Relaxed structures: I-42d AgInS2(101) on P212121 BaSiO3(001)

2 cells of AgInS2(101) on 3 of BaSiO3(001), with [1-1-1] along [110]; the film is strained by +4.9% and −2.1% in the plane and −1.9% along its normal. The learned potential PET-MAD placed the film on the substrate, for up to three pairs of terminations. DFT then relaxed up to 6 Å on each side of the interface, with the rest of the substrate held and the rest of the film rigid, and the same atoms of each slab alone.

The interface (20 Ag, 18 Ba, 20 In, 54 O, 40 S and 18 Si atoms), relaxed in r2SCAN+rVV10:
170
Lattice="4.5694 5.5765 0 -9.1388 5.5765 0 0 0 56" pbc="T T F"
O -1.097 2.272 6.71
O -5.666 7.848 6.71
O -1.096 7.848 6.71
Ba -3.311 3.793 7
Ba 1.258 3.793 7
Ba -3.311 9.37 7
O -5.672 5.154 7.497
O -1.102 5.154 7.497
O 3.467 5.154 7.497
Si -0.798 1.128 7.766
Si -5.368 6.704 7.766
Si -0.798 6.704 7.766
O 0.84 1.173 8.147
O -3.729 6.749 8.147
O 0.84 6.75 8.147
O -1.443 1.515 9.276
O -6.013 7.092 9.276
O -1.443 7.092 9.276
Si -7.636 7.233 9.595
Si -3.067 7.233 9.595
Si 1.502 7.233 9.595
O -3.364 3.227 9.784
O 1.205 3.227 9.784
O -3.364 8.803 9.784
Ba -5.594 4.535 10.45
Ba -1.025 4.535 10.45
Ba 3.545 4.535 10.45
O -7.98 6.241 10.799
O -3.41 6.241 10.799
O 1.159 6.241 10.799
O -1.158 3.43 12.834
O -5.727 9.006 12.834
O -1.158 9.006 12.834
Ba 1.054 1.756 13.157
Ba -3.515 7.333 13.157
Ba 1.054 7.333 13.157
O -5.74 6.024 13.744
O -1.171 6.024 13.744
O 3.398 6.024 13.744
Si -6.04 4.471 14.008
Si -1.471 4.471 14.008
Si 3.098 4.471 14.008
O -3.093 4.358 14.376
O 1.476 4.358 14.376
O -3.093 9.934 14.376
O -5.378 4.007 15.466
O -0.809 4.007 15.466
O -5.378 9.584 15.466
Si -3.756 3.893 15.834
Si 0.814 3.893 15.834
Si -3.756 9.47 15.834
O -3.456 2.341 16.098
O 1.114 2.341 16.098
O -3.456 7.917 16.098
Ba -1.231 1.032 16.685
Ba -5.8 6.609 16.685
Ba -1.231 6.609 16.685
O -8.012 4.935 17.008
O -3.443 4.935 17.008
O 1.127 4.935 17.008
O -1.259 2.079 18.997
O -5.537 7.664 19.069
O -1.029 7.647 19.214
Ba -3.355 9.326 19.335
Ba -3.349 3.784 19.396
Ba 1.309 3.845 19.377
O -5.763 5.06 19.904
O -1.075 5.045 20.017
O 3.496 5.133 20.08
Si -0.802 1.133 20.203
Si -5.366 6.574 20.227
O 0.83 1.354 20.416
Si -0.79 6.581 20.375
O -3.77 6.453 20.719
O 0.793 6.597 20.911
O -1.414 1.721 21.638
O -6.045 7.077 21.654
O -1.539 6.95 21.839
Si -7.686 7.237 21.953
O -3.419 8.741 21.977
Si -3.17 7.173 22.091
O 1.239 3.237 22.197
Si 1.593 7.299 22.186
O -3.41 3.25 22.355
Ba -0.923 4.457 22.789
Ba -5.782 4.491 22.856
O -8.097 6.072 22.935
Ba -5.515 9.985 22.925
O -3.629 6.366 23.429
O 1.574 6.315 23.481
S -3.214 9.208 25.065
S -0.853 3.079 25.421
In -4.147 7.02 25.439
In 1.946 6.992 25.497
S -6.615 7.341 25.631
S -0.422 7.183 25.956
In -7.977 5.501 26.623
In -1.183 5.004 26.909
S 3.274 5.591 27.099
S -3.559 5.53 27.297
Ag 2.378 3.234 27.69
Ag -4.861 3.211 27.912
S -2.471 9.857 28.589
S 0.105 4.058 28.752
Ag -1.046 1.712 29.03
Ag -3.286 7.447 29.063
S -3.436 2.399 29.858
S -5.707 7.965 29.882
In -6.802 5.826 30.478
In 0.052 5.826 30.478
S -0.01 0.644 31.13
S -2.295 6.22 31.13
In -3.419 4.078 31.727
In -5.704 9.654 31.727
S -5.736 4.645 32.376
S 1.118 4.645 32.376
Ag -0.004 2.433 32.948
Ag -2.288 8.01 32.948
S -2.387 3.012 33.701
S -4.671 8.588 33.701
Ag -5.747 6.361 34.281
Ag 1.107 6.361 34.281
S 0.967 1.211 34.999
S -1.318 6.787 34.999
In -2.404 4.627 35.587
In -4.689 10.203 35.587
S -4.751 5.021 36.238
S 2.103 5.021 36.238
In 0.978 2.879 36.835
In -1.306 8.455 36.835
S -1.339 3.446 37.484
S -3.623 9.023 37.484
Ag -4.745 6.81 38.056
Ag 2.109 6.81 38.056
S -7.128 7.389 38.809
S -0.274 7.389 38.809
Ag -8.204 5.161 39.389
Ag -1.35 5.161 39.389
S -3.774 5.588 40.107
S 3.08 5.588 40.107
In -4.861 3.428 40.695
In 1.993 3.428 40.695
S -0.354 3.822 41.346
S -2.639 9.399 41.346
In -1.478 1.679 41.943
In -3.763 7.256 41.943
S -6.08 7.823 42.593
S 0.774 7.823 42.593
Ag -7.202 5.611 43.165
Ag -0.347 5.611 43.165
S -0.446 0.613 43.918
S -2.731 6.19 43.918
Ag -3.806 3.962 44.497
Ag 3.048 3.962 44.497
S -6.236 4.403 45.224
S 0.618 4.403 45.224
In -0.43 2.235 45.788
In -2.715 7.812 45.788
S -2.802 2.548 46.411
S -5.086 8.124 46.411
In -6.172 5.976 47.179
In 0.682 5.976 47.179
S 0.557 0.926 47.67
S -1.728 6.502 47.67
Ag -3.353 4.425 47.888
Ag 3.502 4.425 47.888
Ag 1.011 3.032 48.686
Ag -1.274 8.608 48.686
S -5.225 5.23 49.285
S 1.629 5.23 49.285

The strained slab of I-42d AgInS2(101) alone (20 Ag, 20 In and 40 S atoms), relaxed in r2SCAN+rVV10:
80
Lattice="4.5694 5.5765 0 -9.1388 5.5765 0 0 0 38.4" pbc="T T F"
S -0.962 3.538 7.003
S -3.246 9.115 7.002
S -6.841 7.406 7.876
S 0.013 7.406 7.876
In -2.162 1.88 8.212
In -4.447 7.457 8.212
In -7.818 5.293 8.684
In -0.964 5.293 8.684
S -3.319 5.71 9.489
S 3.535 5.71 9.489
Ag -4.465 3.4 9.84
Ag 2.389 3.401 9.84
S -6.763 4.256 10.703
S 0.091 4.256 10.703
Ag -0.991 2.031 11.239
Ag -3.276 7.607 11.239
S -3.425 2.43 12.003
S -5.71 8.007 12.003
In -6.801 5.855 12.591
In 0.053 5.855 12.591
S -0.009 0.673 13.243
S -2.294 6.249 13.243
In -3.418 4.107 13.839
In -5.703 9.683 13.839
S -5.735 4.674 14.489
S 1.119 4.674 14.489
Ag -0.003 2.462 15.061
Ag -2.287 8.039 15.061
S -2.386 3.041 15.814
S -4.671 8.617 15.814
Ag -5.746 6.39 16.393
Ag 1.108 6.39 16.393
S 0.968 1.24 17.111
S -1.317 6.816 17.111
In -2.404 4.656 17.699
In -4.688 10.232 17.699
S -4.75 5.05 18.351
S 2.104 5.05 18.351
In 0.979 2.908 18.947
In -1.306 8.484 18.947
S -1.338 3.475 19.597
S -3.623 9.052 19.597
Ag -4.744 6.839 20.169
Ag 2.11 6.839 20.169
S -7.127 7.418 20.922
S -0.273 7.418 20.922
Ag -8.203 5.19 21.502
Ag -1.349 5.19 21.502
S -3.773 5.617 22.22
S 3.081 5.617 22.22
In -4.86 3.457 22.807
In 1.994 3.457 22.807
S -0.353 3.851 23.459
S -2.638 9.428 23.459
In -1.478 1.708 24.056
In -3.762 7.285 24.056
S -6.079 7.852 24.705
S 0.775 7.852 24.705
Ag -7.201 5.64 25.277
Ag -0.346 5.64 25.277
S -0.445 0.642 26.03
S -2.73 6.219 26.03
Ag -3.805 3.991 26.61
Ag 3.049 3.991 26.61
S -6.235 4.432 27.336
S 0.619 4.432 27.336
In -0.429 2.264 27.901
In -2.714 7.841 27.901
S -2.801 2.577 28.524
S -5.086 8.153 28.524
In -6.171 6.005 29.292
In 0.683 6.005 29.292
S 0.558 0.955 29.783
S -1.727 6.531 29.783
Ag -3.352 4.454 30.001
Ag 3.502 4.454 30.001
Ag 1.012 3.061 30.799
Ag -1.273 8.637 30.799
S -5.224 5.259 31.398
S 1.63 5.259 31.398

The interface (20 Ag, 18 Ba, 20 In, 54 O, 40 S and 18 Si atoms), relaxed in r2SCAN+rVV10:
170
Lattice="4.5694 5.5765 0 -9.1388 5.5765 0 0 0 56" pbc="T T F"
O -1.097 2.272 6.617
O -5.666 7.848 6.617
O -1.096 7.848 6.617
Ba -3.311 3.793 6.908
Ba 1.258 3.793 6.908
Ba -3.311 9.37 6.908
O -5.672 5.154 7.404
O -1.102 5.154 7.404
O 3.467 5.154 7.404
Si -0.798 1.128 7.674
Si -5.368 6.704 7.674
Si -0.798 6.704 7.674
O 0.84 1.173 8.055
O -3.729 6.749 8.055
O 0.84 6.75 8.055
O -1.443 1.515 9.184
O -6.013 7.092 9.184
O -1.443 7.092 9.184
Si -7.636 7.233 9.502
Si -3.067 7.233 9.502
Si 1.502 7.233 9.502
O -3.364 3.227 9.691
O 1.205 3.227 9.691
O -3.364 8.803 9.691
Ba -5.594 4.535 10.358
Ba -1.025 4.535 10.358
Ba 3.545 4.535 10.358
O -7.98 6.241 10.707
O -3.41 6.241 10.707
O 1.159 6.241 10.707
O -1.158 3.43 12.741
O -5.727 9.006 12.741
O -1.158 9.006 12.741
Ba 1.054 1.756 13.064
Ba -3.515 7.333 13.064
Ba 1.054 7.333 13.064
O -5.74 6.024 13.652
O -1.171 6.024 13.652
O 3.398 6.024 13.652
Si -6.04 4.471 13.915
Si -1.471 4.471 13.915
Si 3.098 4.471 13.915
O -3.093 4.358 14.284
O 1.476 4.358 14.284
O -3.093 9.934 14.284
O -5.378 4.007 15.373
O -0.809 4.007 15.373
O -5.378 9.584 15.373
Si -3.756 3.893 15.742
Si 0.814 3.893 15.742
Si -3.756 9.47 15.742
O -3.456 2.341 16.005
O 1.114 2.341 16.005
O -3.456 7.917 16.005
Ba -1.231 1.032 16.593
Ba -5.8 6.609 16.593
Ba -1.231 6.609 16.593
O -8.012 4.935 16.916
O -3.443 4.935 16.916
O 1.127 4.935 16.916
O -1.042 2.123 18.956
O -1.126 7.639 18.996
O -5.664 7.672 18.976
Ba -3.305 3.785 19.279
Ba 1.25 3.782 19.289
Ba -3.307 9.364 19.271
O 3.486 5.105 19.843
O -5.646 5.092 19.942
O -1.095 5.056 19.986
Si -0.747 1.071 20.122
Si -0.791 6.617 20.18
Si -5.35 6.653 20.167
O 0.863 1.121 20.532
O 0.841 6.733 20.492
O -3.722 6.764 20.517
O -1.425 1.53 21.575
O -6.01 7.145 21.62
O -1.437 7.088 21.649
Si 1.521 7.26 21.918
O -3.317 3.256 22.047
Si -7.642 7.238 21.994
Si -3.069 7.247 21.974
O 1.147 3.222 22.11
O -3.341 8.816 22.15
Ba 3.574 4.546 22.694
Ba -5.586 4.49 22.761
Ba -1.015 4.514 22.886
O 1.207 6.223 23.104
O -7.94 6.176 23.156
O -3.429 6.226 23.154
Ag -4.51 7.309 24.834
Ag 2.076 6.933 25.059
S -6.481 8.628 25.207
S -4.159 3.223 25.259
Ag -7.504 6.355 25.508
Ag -0.429 6.836 26.479
S -0.723 0.962 26.637
S -2.952 6.67 26.724
In 2.768 4.336 27.243
In -4.161 4.556 27.273
S -6.604 5.01 27.583
S 0.361 4.815 27.699
In -0.831 2.733 28.409
In -3.034 8.458 28.436
S -3.108 3.33 29.152
S -5.338 8.876 29.203
Ag -6.465 6.576 29.54
Ag 0.383 6.584 29.511
S 0.369 1.815 30.365
S -1.916 7.392 30.365
Ag -2.992 5.164 30.944
Ag 3.862 5.164 30.944
S -5.416 5.591 31.662
S 1.438 5.591 31.662
In 0.351 3.43 32.25
In -1.934 9.007 32.25
S -1.996 3.825 32.902
S -4.28 9.401 32.902
In -5.405 7.259 33.498
In 1.449 7.259 33.498
S 1.417 2.25 34.148
S -0.868 7.826 34.148
Ag -8.844 5.614 34.72
Ag -1.989 5.614 34.72
S -4.373 6.193 35.473
S 2.482 6.193 35.473
Ag -5.448 3.965 36.052
Ag 1.406 3.965 36.052
S -1.018 4.392 36.77
S -3.303 9.968 36.77
In -2.106 2.231 37.358
In -4.39 7.808 37.358
S -6.737 8.202 38.01
S 0.117 8.202 38.01
In -7.862 6.059 38.606
In -1.008 6.059 38.606
S -1.04 1.05 39.256
S -3.324 6.627 39.256
Ag -4.446 4.415 39.828
Ag 2.408 4.415 39.828
S -6.829 4.993 40.581
S 0.025 4.994 40.581
Ag -1.051 2.766 41.16
Ag -3.335 8.342 41.16
S -3.475 3.193 41.879
S -5.76 8.769 41.879
In -6.847 6.609 42.466
In 0.007 6.609 42.466
S -0.055 1.426 43.118
S -2.34 7.003 43.118
In -3.464 4.86 43.714
In 3.39 4.86 43.714
S -5.781 5.428 44.364
S 1.073 5.428 44.364
Ag -0.009 3.193 45.009
Ag -2.294 8.77 45.009
S -2.393 3.852 45.686
S -4.678 9.429 45.686
Ag -5.53 7.144 46.271
Ag 1.324 7.144 46.271
S 1.088 1.862 46.919
S -1.197 7.438 46.919
In -2.501 5.396 47.673
In 4.353 5.396 47.673
In -6.176 3.906 48.161
In 0.678 3.906 48.161
S -4.79 5.884 48.369
S 2.064 5.885 48.369
S -1.354 4.101 49.382
S -3.638 9.678 49.382

The strained slab of I-42d AgInS2(101) alone (20 Ag, 20 In and 40 S atoms), relaxed in r2SCAN+rVV10:
80
Lattice="4.5694 5.5765 0 -9.1388 5.5765 0 0 0 38.4" pbc="T T F"
S -4.303 3.235 6.995
S 2.552 3.235 6.994
Ag -2.3 2.155 7.553
Ag -4.584 7.731 7.553
Ag -7.172 6.793 8.298
Ag -0.318 6.793 8.298
S -0.573 1.047 8.702
S -2.857 6.624 8.703
In -4.113 4.456 9.092
In 2.742 4.456 9.091
S -6.455 4.94 9.794
S 0.4 4.939 9.793
In -0.759 2.826 10.468
In -3.043 8.403 10.469
S -3.063 3.413 11.104
S -5.348 8.99 11.103
Ag -6.399 6.719 11.594
Ag 0.455 6.718 11.593
S 0.381 1.815 12.4
S -1.903 7.392 12.4
Ag -2.979 5.164 12.979
Ag 3.875 5.164 12.979
S -5.404 5.591 13.697
S 1.451 5.591 13.697
In 0.364 3.43 14.285
In -1.921 9.007 14.285
S -1.983 3.825 14.937
S -4.268 9.401 14.937
In -5.393 7.259 15.533
In 1.461 7.259 15.533
S 1.429 2.25 16.183
S -0.855 7.826 16.183
Ag -8.831 5.614 16.755
Ag -1.977 5.614 16.755
S -4.36 6.193 17.508
S 2.494 6.193 17.508
Ag -5.436 3.965 18.087
Ag 1.418 3.965 18.087
S -1.006 4.392 18.805
S -3.291 9.968 18.805
In -2.093 2.231 19.393
In -4.378 7.808 19.393
S -6.725 8.202 20.045
S 0.13 8.202 20.045
In -7.849 6.059 20.641
In -0.995 6.059 20.641
S -1.027 1.05 21.291
S -3.312 6.627 21.291
Ag -4.433 4.415 21.863
Ag 2.421 4.415 21.863
S -6.817 4.993 22.616
S 0.037 4.994 22.616
Ag -1.038 2.766 23.195
Ag -3.323 8.342 23.195
S -3.463 3.193 23.914
S -5.747 8.769 23.914
In -6.834 6.609 24.501
In 0.02 6.609 24.501
S -0.042 1.426 25.153
S -2.327 7.003 25.153
In -3.452 4.86 25.75
In 3.402 4.86 25.75
S -5.769 5.428 26.399
S 1.085 5.428 26.399
Ag 0.003 3.193 27.045
Ag -2.281 8.77 27.045
S -2.381 3.852 27.721
S -4.666 9.429 27.721
Ag -5.517 7.144 28.306
Ag 1.337 7.144 28.306
S 1.101 1.861 28.954
S -1.184 7.438 28.954
In -2.489 5.396 29.709
In 4.365 5.396 29.709
In -6.163 3.906 30.197
In 0.691 3.906 30.197
S -4.778 5.884 30.404
S 2.076 5.885 30.404
S -1.341 4.101 31.417
S -3.626 9.678 31.417
